Relaxed crystal structures

Zr2Cr3Ni (Cmcm), relaxed in r2SCAN:
{"group": "Cmcm", "cell": {"a": 5.339, "b": 8.461, "c": 8.473}, "sites": [["Zr", "8f", 0, 0.3346, 0.0615], ["Cr", "4c", 0, 0.8259, 0.25], ["Cr", "8g", 0.2447, 0.0832, 0.25], ["Ni", "4a", 0, 0, 0]]}

ZrTiMn3Ni (R3m), relaxed in r2SCAN:
{"group": "R3m", "cell": {"a": 5.15, "c": 11.903}, "sites": [["Zr", "3a", 0, 0, 0.374], ["Ti", "3a", 0, 0, 0.6262], ["Mn", "9b", 0.4996, 0.5004, 0.5002], ["Ni", "3a", 0, 0, 0.0003]]}

ZrTaMn3Ni (R3m), relaxed in r2SCAN:
{"group": "R3m", "cell": {"a": 5.125, "c": 11.948}, "sites": [["Zr", "3a", 0, 0, 0.374], ["Ta", "3a", 0, 0, 0.6277], ["Mn", "9b", 0.4996, 0.5004, 0.5018], ["Ni", "3a", 0, 0, 0.0018]]}

ZrTiVMn2Ni (Cm), relaxed in r2SCAN:
{"group": "Cm", "cell": {"a": 8.687, "b": 5.161, "c": 5.039, "beta": 127.25}, "sites": [["Zr", "2a", 0.375, 0, 0.625], ["Ti", "2a", 0.6273, 0, 0.3695], ["Mn", "4b", 0.2533, 0.2505, -0.0059], ["V", "2a", -0.0007, 0, 0.493], ["Ni", "2a", 0.0016, 0, -0.0064]]}

ZrTiCrMn2Ni (Cm), relaxed in r2SCAN:
{"group": "Cm", "cell": {"a": 8.638, "b": 5.137, "c": 5.009, "beta": 126.59}, "sites": [["Zr", "2a", 0.375, 0, 0.625], ["Ti", "2a", 0.6265, 0, 0.3705], ["Mn", "4b", 0.2537, 0.2511, -0.0012], ["Cr", "2a", 0.0007, 0, 0.4977], ["Ni", "2a", 0.0016, 0, -0.0029]]}

Zr2Ti2VMn5Ni2 (Cm), relaxed in r2SCAN:
{"group": "Cm", "cell": {"a": 8.791, "b": 5.158, "c": 9.962, "beta": 126.69}, "sites": [["Zr", "2a", 0.375, 0, 0.3125], ["Zr", "2a", 0.3776, 0, 0.8104], ["Ti", "2a", 0.6246, 0, 0.1852], ["Ti", "2a", 0.629, 0, 0.6824], ["Mn", "4b", 0.2466, 0.2487, -0.0066], ["Mn", "4b", 0.2505, 0.2521, 0.4975], ["Mn", "2a", -0.0005, 0, 0.4992], ["V", "2a", 0.0007, 0, 0.2484], ["Ni", "2a", -0.0007, 0, -0.0049], ["Ni", "2a", -0.0048, 0, 0.7437]]}

Zr4Ti3TaMn12Ni4 (R3), relaxed in r2SCAN:
{"group": "R3", "cell": {"a": 10.02, "c": 12.343}, "sites": [["Zr", "3a", 0, 0, 0], ["Zr", "9b", 0.0122, 0.5151, 0.9731], ["Ti", "9b", 0.1619, 0.8272, 0.064], ["Ta", "3a", 0, 0, 0.7167], ["Mn", "9b", 0, 0.4899, 0.3584], ["Mn", "9b", 0.0069, 0.7645, 0.8596], ["Mn", "9b", 0.082, 0.1693, 0.5167], ["Mn", "9b", 0.0854, 0.416, 0.5223], ["Ni", "3a", 0, 0, 0.3561], ["Ni", "9b", 0.1676, 0.079, 0.1906]]}

ZrTiMn3Ni (R3), relaxed in r2SCAN:
{"group": "R3", "cell": {"a": 10.032, "c": 12.377}, "sites": [["Zr", "3a", 0, 0, 0], ["Zr", "9b", 0.0107, 0.496, 0.9722], ["Ti", "9b", 0.1729, 0.8382, 0.0629], ["Ti", "3a", 0, 0, 0.7149], ["Mn", "9b", -0.0019, 0.5097, 0.3576], ["Mn", "9b", -0.0024, 0.7487, 0.8552], ["Mn", "9b", 0.0878, 0.1697, 0.5143], ["Mn", "9b", 0.0903, 0.431, 0.5258], ["Ni", "3a", 0, 0, 0.3548], ["Ni", "9b", 0.1671, 0.0879, 0.1901]]}

Zr2Co2NiCuAl2 (P-4m2), no spin, relaxed in r2SCAN:
{"group": "P-4m2", "cell": {"a": 4.244, "c": 6.249}, "sites": [["Zr", "2g", 0, 0.5, 0.2443], ["Al", "2g", 0, 0.5, 0.7518], ["Co", "1a", 0, 0, 0], ["Co", "1b", 0.5, 0.5, 0], ["Ni", "1c", 0.5, 0.5, 0.5], ["Cu", "1d", 0, 0, 0.5]]}

Zr2Co2NiCuAl2 (R3m), relaxed in PBEsol:
{"group": "R3m", "cell": {"a": 4.278, "c": 21.022}, "sites": [["Co", "3a", 0, 0, 0], ["Zr", "3a", 0, 0, 0.1265], ["Ni", "3a", 0, 0, 0.2505], ["Al", "3a", 0, 0, 0.3748], ["Co", "3a", 0, 0, 0.5019], ["Zr", "3a", 0, 0, 0.6248], ["Cu", "3a", 0, 0, 0.7498], ["Al", "3a", 0, 0, 0.8762]]}

Zr3Co2Ni2Sn3 (I-4m2), relaxed in PBEsol:
{"group": "I-4m2", "cell": {"a": 4.314, "c": 18.479}, "sites": [["Co", "2a", 0, 0, 0], ["Co", "2b", 0, 0, 0.5], ["Ni", "4e", 0, 0, 0.3313], ["Zr", "4f", 0, 0.5, 0.0867], ["Zr", "2d", 0, 0.5, 0.75], ["Sn", "2c", 0, 0.5, 0.25], ["Sn", "4f", 0, 0.5, 0.5852]]}

Zr3Co3NiSn3 (P3m1), relaxed in r2SCAN:
{"group": "P3m1", "cell": {"a": 4.362, "c": 10.659}, "sites": [["Ni", "1a", 0, 0, 0], ["Co", "1a", 0, 0, 0.4995], ["Co", "1c", "2/3", "1/3", 0.3382], ["Co", "1b", "1/3", "2/3", 0.6658], ["Zr", "1a", 0, 0, 0.2444], ["Zr", "1c", "2/3", "1/3", 0.5935], ["Zr", "1b", "1/3", "2/3", 0.9173], ["Sn", "1a", 0, 0, 0.7558], ["Sn", "1c", "2/3", "1/3", 0.0833], ["Sn", "1b", "1/3", "2/3", 0.4127]]}

Zr2TiCo3NiSn3 (P3m1), relaxed in PBEsol:
{"group": "P3m1", "cell": {"a": 4.252, "c": 10.516}, "sites": [["Ni", "1a", 0, 0, 0], ["Co", "1a", 0, 0, 0.5063], ["Co", "1c", "2/3", "1/3", 0.3474], ["Co", "1b", "1/3", "2/3", 0.6611], ["Zr", "1a", 0, 0, 0.2492], ["Ti", "1c", "2/3", "1/3", 0.5927], ["Zr", "1b", "1/3", "2/3", 0.917], ["Sn", "1a", 0, 0, 0.7517], ["Sn", "1c", "2/3", "1/3", 0.0874], ["Sn", "1b", "1/3", "2/3", 0.4183]]}

ScZr8Co9Ni3Sn9 (P31m), relaxed in PBEsol:
{"group": "P31m", "cell": {"a": 7.476, "c": 10.547}, "sites": [["Ni", "3c", 0.3373, 0, 0], ["Co", "3c", 0.3323, 0, 0.4995], ["Co", "3c", 0.6666, 0, 0.3397], ["Co", "1a", 0, 0, 0.6577], ["Co", "2b", "1/3", "2/3", 0.6631], ["Zr", "3c", 0.3349, 0, 0.2437], ["Zr", "3c", 0.6658, 0, 0.592], ["Sc", "1a", 0, 0, 0.9176], ["Zr", "2b", "1/3", "2/3", 0.9177], ["Sn", "3c", 0.3305, 0, 0.7559], ["Sn", "3c", 0.6697, 0, 0.0825], ["Sn", "1a", 0, 0, 0.4092], ["Sn", "2b", "1/3", "2/3", 0.4114]]}

ScZr8Co9Ni3Sn9 (P31m), relaxed in r2SCAN:
{"group": "P31m", "cell": {"a": 7.562, "c": 10.651}, "sites": [["Ni", "3c", 0.3378, 0, 0], ["Co", "3c", 0.3323, 0, 0.4986], ["Co", "3c", 0.6669, 0, 0.3373], ["Co", "1a", 0, 0, 0.6592], ["Co", "2b", "1/3", "2/3", 0.6638], ["Zr", "3c", 0.3351, 0, 0.242], ["Zr", "3c", 0.6659, 0, 0.592], ["Sc", "1a", 0, 0, 0.9169], ["Zr", "2b", "1/3", "2/3", 0.9175], ["Sn", "3c", 0.3309, 0, 0.7558], ["Sn", "3c", 0.6699, 0, 0.0809], ["Sn", "1a", 0, 0, 0.4092], ["Sn", "2b", "1/3", "2/3", 0.4113]]}

ScZr8Co9Ni3Sn9 (P31m), relaxed in r2SCAN:
{"group": "P31m", "cell": {"a": 7.564, "c": 10.642}, "sites": [["Ni", "1a", 0, 0, 0], ["Ni", "2b", "1/3", "2/3", 0.0018], ["Co", "1a", 0, 0, 0.5026], ["Co", "2b", "1/3", "2/3", 0.5021], ["Co", "3c", 0.3403, 0, 0.342], ["Co", "3c", 0.6662, 0, 0.6681], ["Sc", "1a", 0, 0, 0.246], ["Zr", "2b", "1/3", "2/3", 0.2459], ["Zr", "3c", 0.3334, 0, 0.5964], ["Zr", "3c", 0.6668, 0, 0.9197], ["Sn", "1a", 0, 0, 0.7577], ["Sn", "2b", "1/3", "2/3", 0.758], ["Sn", "3c", 0.3312, 0, 0.086], ["Sn", "3c", 0.6702, 0, 0.4152]]}
